Relaxed point defects in SmLuO3 (Pnma)

Each is one defect in a periodic cell, named by the atoms that it adds and removes. Nearby atoms may have rearranged, and its site needn't be the most stable one. Unless it was free, the lattice is the bulk crystal's, which may come from another functional.

Sm in place of one O atom (Lu16O47Sm17, charge +1, atomic moments summing to 1.5 μB), loosely relaxed in r2SCAN:
80
Lattice="0 0 11.3223 -5.9368 -8.2816 5.6612 5.9368 -8.2816 5.6612" pbc="T T T"
Sm -0.36 -2.246 3.006
O 1.143 -3.677 3.946
O -1.834 -3.407 4.642
O -0.397 -6.204 4.928
Sm 3.376 -6.07 5.684
Lu -0.08 -4.142 5.708
Sm -2.669 -6.325 5.805
O 0.398 -2.088 6.468
O -4.053 -7.96 6.572
O 1.964 -7.748 6.551
O 1.802 -4.738 6.774
O 4.808 -7.511 7.33
O -1.358 -4.802 7.324
O -1.132 -7.79 7.444
O -2.544 -10.464 7.682
O 3.363 -10.337 7.732
Sm 0.827 -6.472 8.047
Lu -3.164 -8.549 8.417
Lu 3.147 -8.299 8.406
Sm -0.299 -10.174 8.51
Sm -0.345 -2.123 8.631
Lu 2.898 -12.354 8.653
O 2.752 -6.196 9.221
Sm -1.564 -6.146 9.174
O 1.17 -8.642 9.439
O 1.138 -11.578 9.626
O -4.77 -9.09 9.646
O 1.218 -3.447 9.698
O -1.772 -8.927 10.126
O -1.823 -3.75 10.117
O 4.209 -8.824 10.165
O -1.943 -12.02 10.353
O -0.374 -14.498 10.534
Sm 2.605 -10.113 11.144
O -0.41 -6.213 11.119
Sm -3.33 -10.436 11.202
Lu 0.005 -12.363 11.298
Lu -5.894 -8.283 11.326
Lu -0.042 -8.304 11.354
Sm 3.333 -6.263 11.447
Lu 0.021 -4.119 11.396
Sm -2.664 -6.102 11.926
O 0.39 -10.35 12.117
O 1.939 -7.877 12.239
O 0.332 -2.074 12.163
O 1.696 -13.162 12.376
O 1.808 -4.826 12.427
O -4.222 -7.587 12.522
O 4.748 -7.682 13.029
O -1.129 -12.857 13.108
O -1.177 -7.782 13.181
O 3.391 -10.297 13.266
O -1.135 -4.576 13.271
O -2.668 -10.322 13.371
Lu 2.734 -12.173 13.944
Sm 0.273 -14.375 14.054
Sm 0.336 -6.228 14.068
Lu 2.98 -4.189 14.128
Lu -2.972 -12.365 14.2
Sm -0.447 -10.298 14.236
Lu -3.048 -8.31 14.201
Lu 2.956 -8.313 14.154
O 2.61 -6.262 14.877
O -3.388 -6.167 14.911
O 1.015 -8.733 15.046
O 1.088 -11.75 15.208
O -4.877 -8.873 15.199
O 4.124 -9.074 15.846
O -1.804 -11.729 15.899
O -1.883 -8.828 15.941
O -0.348 -14.466 16.224
Sm 2.654 -10.509 16.933
Sm -3.366 -10.312 16.859
Lu -0.003 -8.297 16.885
Lu -0.038 -12.393 16.978
Lu 5.874 -8.319 16.97
O 0.408 -10.299 17.686
O 1.833 -12.752 18.097
O -1.154 -13.065 18.715
Sm 0.262 -14.543 19.699

Sm in place of one O atom (Lu16O47Sm17, charge +3), loosely relaxed in r2SCAN:
80
Lattice="0 0 11.3223 -5.9368 -8.2816 5.6612 5.9368 -8.2816 5.6612" pbc="T T T"
Sm -0.372 -2.235 2.987
O 1.131 -3.67 3.933
O -1.867 -3.555 4.664
O -0.416 -6.21 4.951
Lu -0.033 -8.267 5.698
Sm -2.691 -6.208 5.699
Lu -0.034 -4.156 5.703
Sm 3.37 -6.209 5.771
O 0.409 -2.098 6.452
O 1.839 -7.664 6.749
O -4.184 -7.631 6.739
O 1.836 -4.762 6.754
O 4.754 -7.646 7.305
O -1.247 -7.661 7.476
O -1.243 -4.766 7.483
O -2.55 -10.452 7.608
O 3.353 -10.386 7.698
Lu -3.215 -8.63 8.313
Sm 0.857 -6.217 8.259
Lu 3.079 -8.349 8.446
Lu 2.904 -12.366 8.584
Sm -0.314 -10.248 8.588
Sm -0.311 -2.171 8.588
Sm -1.749 -6.217 9.13
O 2.834 -6.211 9.216
O 1.165 -8.734 9.547
O 1.171 -11.642 9.622
O -4.811 -9.063 9.597
O 1.169 -3.678 9.556
O -1.777 -11.643 10.181
O 4.194 -8.944 10.165
O -1.914 -8.578 10.151
O -1.917 -3.853 10.159
O -0.374 -14.492 10.496
O -0.265 -6.211 10.716
Sm 2.596 -10.223 11.129
Sm -3.322 -10.287 11.209
Lu -0.016 -12.371 11.287
Lu 5.93 -8.277 11.3
Lu -0.017 -0.05 11.285
Lu -0.011 -8.288 11.38
Lu -0.009 -4.135 11.382
Sm 3.315 -6.212 11.47
Sm -2.68 -6.204 11.918
O 0.392 -10.338 12.147
O 0.395 -2.083 12.149
O 1.751 -13.074 12.406
O 1.827 -7.708 12.395
O 1.817 -4.727 12.405
O -4.194 -7.707 12.501
O -1.182 -13.053 12.968
O 4.739 -7.647 13.004
O -1.167 -7.704 13.163
O -1.167 -4.712 13.168
O 3.388 -10.256 13.271
O -2.586 -10.316 13.354
Sm 0.252 -14.492 13.988
Lu 2.727 -12.077 13.981
Lu -2.861 -12.353 14.107
Sm 0.377 -6.213 14.124
Lu -3.032 -8.334 14.238
Lu 2.991 -8.259 14.166
Sm -0.374 -10.193 14.307
O -3.368 -6.21 14.848
O 2.649 -6.213 14.931
O 1.122 -8.747 15.244
O 1.13 -11.638 15.262
O -4.768 -9.052 15.278
O -1.742 -11.759 15.824
O 4.158 -9.068 15.844
O -1.866 -8.869 15.977
O -0.352 -14.492 16.185
Sm -3.339 -10.476 16.786
Sm 2.615 -10.423 16.877
Lu -0.008 -12.427 16.962
O 0.407 -10.324 17.772
O 1.738 -12.988 18.169
O -1.202 -13.061 18.661
Sm 0.262 -14.492 19.645
Lu -2.945 -12.449 19.826

Sm in place of one O atom (Lu16O47Sm17, charge -1), loosely relaxed in r2SCAN:
80
Lattice="0 0 11.3223 -5.9368 -8.2816 5.6612 5.9368 -8.2816 5.6612" pbc="T T T"
Lu -2.929 -4.105 2.871
Sm -0.306 -2.231 2.992
O 1.243 -3.558 4.069
O -1.825 -3.442 4.626
O -0.414 -6.248 4.861
Sm 3.331 -6.183 5.726
Lu -0.054 -4.198 5.746
Lu -0.017 -0.116 5.707
Sm -2.684 -6.262 5.767
O -3.925 -8.028 6.452
O 2.077 -7.944 6.466
O 0.383 -2.146 6.504
O 1.799 -4.849 6.758
O -1.563 -4.775 7.169
O 4.87 -7.465 7.305
O -1.123 -7.769 7.415
O -2.567 -10.447 7.732
O 3.418 -10.346 7.692
Sm 0.913 -6.706 8.175
Lu -3.131 -8.455 8.381
Lu 3.209 -8.321 8.376
Lu 2.791 -4.078 8.546
Sm -0.34 -10.221 8.684
Sm -0.395 -1.992 8.654
Sm -1.344 -6.089 9.097
O 3.135 -6.216 9.182
O 1.284 -8.747 9.535
O 1.227 -11.671 9.619
O -4.711 -9.004 9.67
O 1.204 -3.204 9.748
O 4.255 -8.883 10.141
O -1.768 -8.819 10.122
O -1.844 -3.603 10.069
O -1.793 -11.772 10.197
O -0.422 -14.447 10.48
Sm 2.592 -10.174 11.064
Sm -3.321 -10.352 11.188
Lu -0.002 -12.386 11.275
Sm -3.273 -6.127 11.269
Lu -0.053 -8.159 11.361
Sm 3.361 -6.165 11.436
Lu -0.057 -4.132 11.352
O -1.008 -6.172 11.531
O 0.398 -10.33 12.018
O 0.321 -2.021 12.112
O 1.868 -7.67 12.307
O -4.097 -7.823 12.385
O 1.803 -4.739 12.383
O 1.569 -13.265 12.461
O -1.233 -12.715 13.054
O 4.749 -7.756 13.075
O 3.314 -10.275 13.25
O -2.702 -10.344 13.395
O -0.857 -8.103 13.422
O -0.879 -4.317 13.434
Lu 2.709 -12.197 13.949
Sm 0.254 -6.171 13.953
Sm -0.452 -10.359 14.139
Lu 2.883 -8.293 14.143
Sm 0.03 -14.18 14.21
Lu -2.922 -8.281 14.154
Lu 2.957 -4.188 14.169
O -3.304 -6.177 14.828
O 2.496 -6.252 14.919
O -4.926 -8.609 15.053
O 0.947 -12.011 15.185
O 1.224 -9.144 15.275
O 4.154 -8.939 15.839
O -1.821 -8.991 15.901
O -1.912 -11.954 15.977
O -0.085 -14.494 16.481
Sm -3.356 -10.342 16.909
Sm 2.617 -10.338 16.899
Lu -0.011 -8.326 16.878
Lu -0.108 -12.281 17.102
O 0.353 -10.3 17.83
O 1.812 -12.743 18.076
O -1.191 -13.134 18.768
Sm 0.312 -14.628 19.71
Lu 0.008 -16.545 22.625

Sm in place of one O atom (Lu16O47Sm17, charge -3, atomic moments summing to 1.3 μB), loosely relaxed in r2SCAN:
80
Lattice="0 0 11.3223 -5.9368 -8.2816 5.6612 5.9368 -8.2816 5.6612" pbc="T T T"
Sm -0.338 -2.058 2.914
O 1.28 -3.315 4.039
O -1.849 -3.607 4.68
O -0.357 -6.152 4.841
Lu 0.004 -8.197 5.647
Lu 0.023 -4.097 5.627
Sm 3.334 -6.195 5.722
Sm -2.586 -6.198 5.775
O 0.423 -2.032 6.447
O -3.978 -7.902 6.555
O 1.967 -7.804 6.61
O 1.778 -4.814 6.727
O 4.873 -7.758 7.423
O -1.1 -7.481 7.364
O -1.127 -4.573 7.427
O -2.559 -10.396 7.627
O 3.328 -10.333 7.924
Lu -2.852 -8.342 8.334
Lu 2.933 -4.141 8.443
Lu 3.012 -8.212 8.486
Sm 0.301 -6.027 8.486
Sm -0.19 -10.521 8.621
Sm -0.369 -2.165 8.622
O -3.232 -6.225 9.028
O 2.589 -6.205 9.238
O 1.002 -3.759 9.535
O 1.253 -8.957 9.554
O -4.599 -8.713 9.664
O 1.294 -11.78 9.798
O -1.572 -9.089 10.015
O -1.828 -3.403 10.051
O -1.746 -11.925 10.167
O 4.214 -8.841 10.191
O -0.375 -14.496 10.575
O -0.267 -6.326 10.636
Sm 2.669 -10.336 11.036
Sm -3.227 -10.376 11.148
Sm -2.509 -7.14 11.176
Lu 0.125 -8.385 11.306
Lu 0.018 -12.441 11.399
Lu -5.921 -8.261 11.368
Sm 3.287 -6.149 11.45
Lu -0.307 -4.224 11.425
O 0.243 -2.075 12.037
O 0.429 -10.399 12.172
O 1.765 -13.187 12.402
O 1.831 -7.643 12.363
O 1.73 -4.717 12.358
O -4.398 -7.482 12.673
O -1.28 -13.159 13
O 4.652 -7.574 12.969
O 3.344 -10.275 13.244
O -1.044 -7.929 13.161
O -2.632 -10.375 13.368
O -0.715 -4.308 13.596
Lu 2.891 -12.249 13.962
Sm 0.331 -6.272 13.988
Sm 0.394 -14.486 14.107
Lu 2.953 -8.292 14.097
Lu -2.877 -4.245 14.093
Lu 2.868 -4.109 14.111
Lu -3.035 -8.238 14.165
Sm -0.424 -10.222 14.263
O 2.534 -6.187 14.896
O -3.379 -6.233 15.011
O 1.097 -8.785 15.161
O -4.752 -9.055 15.255
O 4.19 -8.813 15.79
O -1.97 -11.752 15.858
O -1.838 -8.855 15.92
O -0.286 -14.377 16.275
Sm 2.302 -13.129 16.665
Sm -3.461 -10.344 16.848
Lu -5.91 -8.252 16.937
Lu -0.249 -12.165 17.02
Sm 2.683 -10.113 17.025
O 0.307 -10.184 17.749
O -1.409 -13.065 18.615
O 1.183 -12.668 18.644
Sm 0.21 -14.413 19.669

Sm in place of one O atom (Lu16O47Sm17, charge +2, atomic moments summing to 0.7 μB), loosely relaxed in r2SCAN:
80
Lattice="0 0 11.3223 -5.9368 -8.2816 5.6612 5.9368 -8.2816 5.6612" pbc="T T T"
Lu -2.915 -4.113 2.917
Sm -0.261 -2.061 2.972
O 1.176 -3.553 3.971
O -1.676 -3.269 4.443
O -0.478 -6.161 4.913
Lu -0.006 -8.211 5.698
Sm -2.753 -6.391 5.739
Sm 3.329 -6.109 5.736
Lu -0.1 -4.139 5.694
O 0.413 -2.079 6.509
O 1.914 -7.724 6.649
O -4.032 -8.05 6.665
O 1.698 -4.826 6.859
O -1.78 -4.481 7.016
O 4.878 -7.763 7.377
O -1.204 -7.49 7.496
O -2.564 -10.462 7.704
O 3.399 -10.375 7.728
Lu 3.117 -8.344 8.366
Sm 0.836 -6.532 8.389
Lu -2.975 -8.531 8.494
Sm -0.288 -10.487 8.554
Sm -0.383 -2.18 8.667
Sm -1.824 -5.559 8.895
O 2.884 -6.236 9.238
O 1.19 -8.795 9.484
O 1.232 -11.77 9.715
O -4.721 -8.905 9.675
O 1.202 -3.604 9.653
O -1.809 -3.643 10.1
O -1.664 -9.236 10.154
O 4.224 -8.686 10.183
O -1.945 -12.12 10.416
O -0.361 -14.562 10.532
O -0.414 -6.318 10.54
Sm 2.702 -10.099 11.017
Sm -3.338 -10.491 11.195
Lu -0.039 -8.326 11.297
Lu -0.032 -0.063 11.269
Lu -0.011 -12.495 11.38
Lu -5.909 -8.307 11.429
Sm 3.35 -6.295 11.423
Lu 0.049 -4.207 11.387
Sm -2.695 -6.184 11.797
O 0.319 -2.168 12.082
O 1.879 -7.847 12.232
O 0.713 -10.62 12.41
O 1.821 -4.87 12.429
O -4.23 -7.557 12.549
O 1.554 -13.458 12.556
O -1.207 -13.12 13.084
O -1.198 -7.796 13.059
O 4.723 -7.493 13.05
O -1.173 -4.841 13.087
O 3.49 -10.112 13.171
O -2.601 -10.354 13.349
Lu 2.29 -11.771 13.621
Sm 0.226 -14.594 14.131
Lu 2.97 -8.241 14.143
Sm 0.316 -6.324 14.13
Lu -2.943 -12.392 14.175
Lu -3.074 -8.335 14.178
Lu 2.948 -4.202 14.158
Sm -0.499 -10.162 14.39
O -3.357 -6.205 14.872
O 2.576 -6.22 14.917
O 0.967 -8.559 15.091
O -4.814 -8.997 15.223
O 1.117 -11.521 15.317
O 4.111 -9.029 15.833
O -1.776 -11.691 15.882
O -1.886 -8.764 15.963
O -0.295 -14.418 16.34
Sm 2.671 -10.484 16.919
Sm -3.369 -10.319 16.887
Lu -0.016 -12.349 16.985
O 0.397 -10.24 17.744
O 1.89 -12.783 18.051
O -0.986 -12.751 18.904
Sm 0.308 -14.418 19.709

Sm in place of one O atom (Lu16O47Sm17, charge +4, atomic moments summing to 0.5 μB), relaxed in r2SCAN:
80
Lattice="0 0 11.3223 -5.9368 -8.2816 5.6612 5.9368 -8.2816 5.6612" pbc="T T T"
Sm -0.361 -2.229 2.996
O 1.124 -3.693 3.933
O -1.884 -3.554 4.694
O -0.428 -6.209 4.982
Lu -0.039 -8.274 5.71
Sm -2.699 -6.211 5.681
Lu -0.041 -4.147 5.714
Sm 3.349 -6.207 5.776
O 0.423 -2.089 6.434
O -4.203 -7.594 6.802
O 1.807 -7.642 6.769
O 1.804 -4.779 6.773
O 4.72 -7.634 7.279
O -1.264 -7.636 7.514
O -1.26 -4.787 7.522
O -2.517 -10.488 7.571
O 3.361 -10.38 7.706
Lu -3.184 -8.701 8.268
Sm 0.804 -6.215 8.269
Lu 3.062 -8.34 8.438
Lu 2.91 -12.341 8.595
Sm -0.282 -10.287 8.567
Sm -0.278 -2.132 8.566
Sm -1.898 -6.214 9.166
O 2.797 -6.211 9.215
O 1.144 -8.745 9.542
O 1.179 -11.657 9.636
O -4.787 -9.041 9.581
O 1.15 -3.669 9.551
O 4.205 -8.916 10.149
O -1.764 -11.613 10.166
O -1.984 -8.497 10.17
O -1.989 -3.94 10.177
O -0.358 -14.493 10.502
O -0.325 -6.213 10.643
Sm 2.596 -10.178 11.107
Sm -3.313 -10.257 11.214
Lu -0.02 -12.365 11.291
Lu -0.023 -0.057 11.288
Lu -0.01 -8.283 11.375
Lu -0.007 -4.141 11.377
Sm 3.336 -6.214 11.46
Sm -2.604 -6.204 12.051
O 0.401 -10.336 12.154
O 0.404 -2.088 12.155
O 1.842 -7.718 12.362
O 1.827 -4.727 12.378
O 1.735 -13.114 12.471
O -4.171 -7.72 12.497
O -1.216 -13.066 12.943
O 4.758 -7.646 13.005
O 3.423 -10.219 13.232
O -1.141 -7.705 13.183
O -1.141 -4.71 13.188
O -2.578 -10.322 13.362
Sm 0.21 -14.493 13.941
Lu 2.755 -12.004 13.933
Lu -2.877 -12.363 14.099
Lu -3.026 -8.36 14.248
Lu 2.997 -8.252 14.161
Sm 0.394 -6.213 14.178
Sm -0.364 -10.196 14.317
O -3.32 -6.21 14.791
O 2.661 -6.214 14.924
O 1.152 -11.661 15.243
O 1.113 -8.72 15.242
O -4.757 -9.04 15.293
O -1.731 -11.782 15.808
O 4.169 -9.104 15.829
O -1.884 -8.865 16.009
O -0.304 -14.492 16.164
Sm -3.338 -10.517 16.765
Sm 2.625 -10.459 16.885
Lu 0.009 -16.548 16.953
Lu 0.005 -12.436 16.953
O 0.421 -10.331 17.755
O 1.763 -12.97 18.163
O -1.184 -13.062 18.661
Sm 0.276 -14.491 19.648
Lu -2.94 -12.456 19.82

Sm in place of one O atom (Lu16O47Sm17, charge -2, atomic moments summing to 0.6 μB), loosely relaxed in r2SCAN:
80
Lattice="0 0 11.3223 -5.9368 -8.2816 5.6612 5.9368 -8.2816 5.6612" pbc="T T T"
Lu 2.984 -4.179 2.886
Sm -0.283 -2.261 2.997
O 1.258 -3.568 4.1
O -1.845 -3.526 4.621
O -0.432 -6.268 4.863
Sm 3.33 -6.253 5.749
Lu -0.04 -0.131 5.704
Sm -2.705 -6.189 5.772
Lu -0.038 -4.222 5.77
O -3.857 -8.053 6.371
O 2.075 -8.011 6.469
O 0.361 -2.172 6.491
O 1.804 -4.902 6.764
O -1.568 -4.762 7.183
O 4.902 -7.497 7.302
O -1.072 -7.77 7.459
O 3.453 -10.362 7.688
O -2.559 -10.429 7.764
Sm 0.973 -6.722 8.218
Lu -3.138 -8.406 8.361
Lu 3.242 -8.36 8.38
Lu 2.747 -4.072 8.551
Sm -0.432 -1.954 8.638
Sm -0.355 -10.173 8.711
O 3.27 -6.238 9.111
Sm -1.344 -6.047 9.163
O 1.217 -11.693 9.575
O -4.719 -8.999 9.645
O 1.329 -8.753 9.565
O 1.207 -3.103 9.743
O -1.787 -3.535 10.022
O 4.258 -8.958 10.146
O -1.775 -8.747 10.113
O -1.773 -11.675 10.183
O -0.435 -14.436 10.51
Sm 2.584 -10.247 11.053
Sm -3.329 -10.281 11.198
Sm -3.381 -6.171 11.235
Lu -0.032 -12.363 11.256
Lu -0.036 -4.142 11.325
Lu -0.044 -8.09 11.355
Sm 3.26 -6.086 11.382
O -1.085 -6.14 11.548
O 0.378 -10.292 11.967
O 0.352 -2.014 12.135
O -4.028 -7.997 12.307
O 1.571 -13.185 12.41
O 1.832 -7.576 12.378
O 1.815 -4.635 12.432
O -1.254 -12.674 13.036
O 4.784 -7.867 13.13
O 3.25 -10.281 13.253
O -2.702 -10.362 13.403
O -0.859 -8.087 13.425
O -0.854 -4.316 13.437
Lu 2.695 -12.221 13.974
Sm 0.259 -6.161 13.965
Sm -0.444 -10.352 14.1
Lu -2.927 -4.122 14.137
Sm -0.066 -14.151 14.238
Lu -2.921 -8.296 14.155
Lu 2.866 -8.293 14.15
O -3.332 -6.185 14.767
O 2.508 -6.247 14.948
O -4.953 -8.551 15.024
O 0.899 -12.023 15.169
O 1.218 -9.153 15.283
O -1.786 -9.083 15.864
O 4.148 -8.901 15.864
O -1.951 -12.063 16.02
O -0.049 -14.51 16.528
Sm -3.33 -10.376 16.948
Sm 2.608 -10.353 16.91
Lu -0.034 -8.343 16.889
Lu -5.897 -8.293 16.976
Lu -0.108 -12.287 17.132
O 0.318 -10.308 17.848
O 1.927 -12.603 17.925
O -1.188 -13.168 18.784
Sm 0.279 -14.686 19.763

Sm in place of one O atom (Lu16O47Sm17, charge -4, atomic moments summing to 0.5 μB), loosely relaxed in r2SCAN:
80
Lattice="0 0 11.3223 -5.9368 -8.2816 5.6612 5.9368 -8.2816 5.6612" pbc="T T T"
Sm -0.372 -2.135 2.974
O 1.296 -3.376 4.054
O -1.745 -3.516 4.573
O -0.367 -6.2 4.861
Lu 0.021 -4.126 5.641
Sm -2.57 -6.228 5.772
Sm 3.365 -6.199 5.762
O -3.909 -7.993 6.449
O 0.418 -2.074 6.424
O 1.893 -7.707 6.685
O 1.804 -4.797 6.718
O -1.075 -7.627 7.4
O 4.824 -7.615 7.408
O -1.086 -4.712 7.395
O -2.498 -10.459 7.583
O 3.326 -10.296 7.933
Lu -2.919 -8.38 8.299
Sm 0.348 -6.158 8.417
Lu 2.889 -4.1 8.449
Lu 3.02 -8.216 8.485
Sm -0.372 -2.02 8.596
Sm -0.234 -10.356 8.723
O -3.324 -6.245 8.771
O 2.612 -6.172 9.224
O 1.237 -8.83 9.608
O 1.045 -3.592 9.564
O 1.251 -11.7 9.696
O -4.594 -8.795 9.674
O -1.799 -3.282 9.948
O -1.633 -9.048 10.058
O -1.748 -11.868 10.198
O 4.194 -8.842 10.203
O -0.319 -14.465 10.615
O -0.27 -6.269 10.57
Sm 2.654 -10.398 11.031
Sm -2.554 -7.048 11.058
Sm -3.259 -10.376 11.166
Lu 0.018 -16.522 11.34
Lu 0.059 -12.426 11.375
Lu 0.075 -8.32 11.377
Sm 3.225 -6.133 11.434
Lu -0.402 -4.179 11.368
O 2.034 -12.864 12.08
O 0.388 -10.354 12.137
O 0.219 -2.045 12.075
O 1.798 -7.589 12.428
O 1.72 -4.675 12.38
O -4.288 -7.675 12.621
O -1.247 -13.029 13.028
O 4.752 -7.798 13.086
O -1.088 -7.743 13.13
O 3.326 -10.271 13.221
O -2.599 -10.355 13.366
O -0.738 -4.324 13.548
Lu 2.98 -12.29 13.908
Sm 0.345 -6.197 13.996
Lu -2.91 -4.22 13.993
Lu 2.925 -8.296 14.132
Lu 2.901 -4.128 14.14
Lu -2.923 -8.262 14.187
Sm 0.275 -14.386 14.279
Sm -0.328 -10.443 14.292
O -3.316 -6.239 14.976
O 2.519 -6.207 14.961
O -4.771 -8.94 15.248
O 1.117 -8.925 15.184
O 4.176 -8.715 15.843
O -1.975 -11.872 15.905
O -1.782 -8.998 15.914
O -0.421 -14.414 16.391
Sm 2.159 -13.086 16.548
Sm -3.523 -10.391 16.815
Lu 0.011 -8.264 16.945
Lu 0.002 -16.559 17.017
Sm 2.694 -10.132 17.008
Lu -0.369 -12.117 17.282
O 0.375 -10.188 17.88
O 1.161 -12.882 18.625
O -1.439 -13.278 18.739
Sm 0.282 -14.58 19.703

Lu in place of one O atom (Lu17O47Sm16, charge +1), loosely relaxed in r2SCAN:
80
Lattice="0 0 11.3223 -5.9368 -8.2816 5.6612 5.9368 -8.2816 5.6612" pbc="T T T"
Lu 2.961 -4.135 2.871
Sm -0.404 -2.093 2.964
O 1.167 -3.45 3.947
O -1.786 -3.487 4.564
O -0.301 -6.214 5.062
Lu -0.026 -4.058 5.653
Sm -2.625 -6.193 5.848
Sm 3.399 -6.238 5.763
O -3.953 -7.971 6.395
O 0.379 -2.064 6.464
O 1.963 -7.878 6.557
O 1.963 -4.597 6.567
O 4.823 -7.71 7.404
O -1.115 -7.7 7.506
O -1.098 -4.733 7.528
O -2.585 -10.41 7.661
O 3.329 -10.386 7.692
Sm 0.828 -6.237 7.775
Lu -3.184 -8.482 8.309
Lu 3.004 -8.351 8.489
Lu 2.902 -12.404 8.58
Sm -0.366 -10.236 8.622
Sm -0.363 -2.213 8.633
Lu -1.534 -6.226 9.191
O 2.67 -6.223 9.151
O 1.09 -11.722 9.529
O -4.899 -8.78 9.518
O 1.185 -8.848 9.624
O 1.196 -3.587 9.648
O -1.864 -8.581 10.136
O -1.837 -3.749 10.137
O -1.778 -11.633 10.197
O 4.123 -8.926 10.214
O -0.377 -14.488 10.544
O -0.37 -6.202 10.901
Sm 2.564 -10.362 11.181
Sm -3.327 -10.276 11.222
Lu -0.018 -12.385 11.286
Lu -0.004 -0.036 11.284
Lu -0.003 -8.292 11.393
Lu 5.867 -8.308 11.367
Sm 3.253 -6.18 11.45
Lu -0.023 -4.121 11.414
Sm -2.667 -6.237 11.9
O 1.982 -12.696 12.07
O 0.327 -10.335 12.112
O 0.329 -2.075 12.127
O 1.785 -7.646 12.445
O -4.201 -7.75 12.481
O 1.783 -4.739 12.467
O 4.697 -7.602 13.033
O -1.096 -13.002 13.08
O -1.16 -7.752 13.2
O -1.162 -4.714 13.208
O 3.352 -10.29 13.327
O -2.617 -10.336 13.359
Lu 2.76 -12.228 14.003
Lu -2.934 -12.374 14.14
Sm 0.345 -6.237 14.088
Sm 0.19 -14.515 14.183
Lu 2.966 -8.275 14.163
Sm -0.405 -10.319 14.268
Lu -3.043 -8.311 14.258
O -3.391 -6.219 14.932
O 2.595 -6.206 14.969
O 1.074 -11.841 15.217
O -4.85 -9.005 15.195
O 1.126 -8.888 15.215
O -1.829 -11.843 15.897
O -1.792 -8.987 15.879
O 4.15 -9.008 15.853
O -0.411 -14.491 16.286
Sm -3.377 -10.382 16.836
Sm 2.615 -10.372 16.875
Lu -0.046 -12.395 17.027
Lu -0.054 -8.374 16.964
O 0.387 -10.361 17.779
O 1.723 -13.018 18.161
O -1.224 -13.052 18.719
Sm 0.283 -14.483 19.673

Lu in place of one O atom (Lu17O47Sm16, charge +3), loosely relaxed in r2SCAN:
80
Lattice="0 0 11.3223 -5.9368 -8.2816 5.6612 5.9368 -8.2816 5.6612" pbc="T T T"
Sm -0.355 -2.23 2.97
O 1.111 -3.806 3.808
O -1.78 -3.52 4.611
O -0.404 -6.15 4.986
Sm -2.686 -6.384 5.6
Lu 0.02 -0.129 5.561
Lu 0.026 -8.208 5.666
Lu 0.002 -4.144 5.726
Sm 3.302 -6.068 5.761
O 0.456 -2.071 6.358
O 2.028 -4.409 6.576
O -4.152 -7.835 6.721
O 1.765 -7.442 6.733
O 4.633 -7.543 7.208
O -2.225 -10.612 7.411
O -1.216 -7.639 7.43
O 3.385 -10.315 7.702
O -0.865 -4.542 7.685
Lu 2.98 -8.276 8.387
Sm 0.393 -6.333 8.445
Lu -2.814 -4.261 8.442
Lu 2.887 -12.323 8.544
Lu -2.984 -8.262 8.545
Sm -0.315 -1.988 8.456
Sm -0.286 -10.123 8.851
O 2.635 -6.098 9.166
O -3.435 -6.288 9.351
O 1.124 -8.547 9.531
O -4.654 -9.167 9.591
O 1.222 -3.296 9.644
O 1.296 -11.514 9.73
O -1.708 -11.864 10.101
O 4.152 -8.889 10.137
O -1.745 -8.881 10.266
O -2.11 -4.002 10.536
O -0.325 -14.491 10.618
O -0.184 -6.211 10.639
Sm -3.24 -10.511 11.194
Lu 0.093 -12.397 11.263
Sm 2.709 -10.272 11.281
Sm 3.26 -6.367 11.337
Lu 0.099 -4.054 11.314
Lu 0.099 -8.302 11.442
Sm -2.124 -6.137 11.629
O 0.4 -10.358 12.074
O 0.399 -2.06 12.137
O -4.169 -7.312 12.212
O 2.047 -8.005 12.288
O 1.864 -13.152 12.422
O 1.754 -4.911 12.401
O -1.064 -12.789 13.094
O 4.904 -8.037 13.119
O -1.064 -7.528 13.106
O -1.127 -4.615 13.131
O -2.54 -10.225 13.346
O 3.311 -10.499 13.476
Sm 0.273 -14.501 13.682
Lu -2.956 -8.215 14.034
Lu 3 -4.227 14.061
Lu -2.987 -12.323 14.171
Sm -0.302 -10.52 14.212
Lu 2.944 -8.381 14.218
Sm 0.368 -6.016 14.187
O -3.387 -6.133 14.786
O 2.632 -6.312 14.913
O -4.825 -8.674 15.12
O 1.149 -9.092 15.302
O -1.829 -11.511 15.838
O 4.164 -9.163 15.841
O -0.504 -14.677 15.929
O -1.954 -8.539 15.933
Lu 1.217 -13.781 16.503
Sm -3.42 -10.079 16.768
Sm 2.582 -10.456 16.909
Lu 5.81 -8.357 16.932
Lu -0.628 -11.731 17.517
O 0.512 -10.048 18.026
O 1.409 -12.72 18.274
O -1.33 -13.441 18.552
Sm 0.257 -14.666 19.725
